Relaxed crystal structures

Li2BeSe2 (P-4m2), relaxed in HSE06:
{"group": "P-4m2", "cell": {"a": 3.869, "c": 5.683}, "sites": [["Be", "1a", 0, 0, 0], ["Li", "1c", 0.5, 0.5, 0.5], ["Li", "1d", 0, 0, 0.5], ["Se", "2g", 0, 0.5, 0.2203]]}

LiBSe2 (I-42d), relaxed in HSE06:
{"group": "I-42d", "cell": {"a": 5.653, "c": 8.808}, "sites": [["Li", "4a", 0, 0, 0], ["B", "4b", 0, 0, 0.5], ["Se", "8d", 0.317, 0.25, 0.125]]}

Li4MgSe3 (Imm2), relaxed in HSE06:
{"group": "Imm2", "cell": {"a": 4.232, "b": 12.806, "c": 6.052}, "sites": [["Se", "2a", 0, 0, 0], ["Se", "4d", 0, 0.3274, -0.0443], ["Mg", "2b", 0, 0.5, 0.7399], ["Li", "4d", 0, 0.1513, 0.7148], ["Li", "4d", 0, 0.1768, 0.2185]]}

Li3AlSe3 (Cm), relaxed in HSE06:
{"group": "Im", "cell": {"a": 12.392, "b": 4.011, "c": 6.048, "beta": 89.3}, "sites": [["Se", "2a", 0, 0, 0], ["Se", "2a", 0.3345, 0, 0.9545], ["Se", "2a", 0.6566, 0, 0.9409], ["Al", "2a", 0.4914, 0, 0.7398], ["Li", "2a", 0.1669, 0, 0.7096], ["Li", "2a", 0.851, 0, 0.7011], ["Li", "2a", 0.1776, 0, 0.2042]]}

LiAlSe2 (Pmc21), relaxed in HSE06:
{"group": "Pmc2_1", "cell": {"a": 3.893, "b": 7.242, "c": 6.565}, "sites": [["Al", "2a", 0, 0.3457, 0], ["Li", "2b", 0.5, 0.833, 0.0009], ["Se", "2a", 0, 0.3494, 0.3653], ["Se", "2b", 0.5, 0.8248, 0.3898]]}
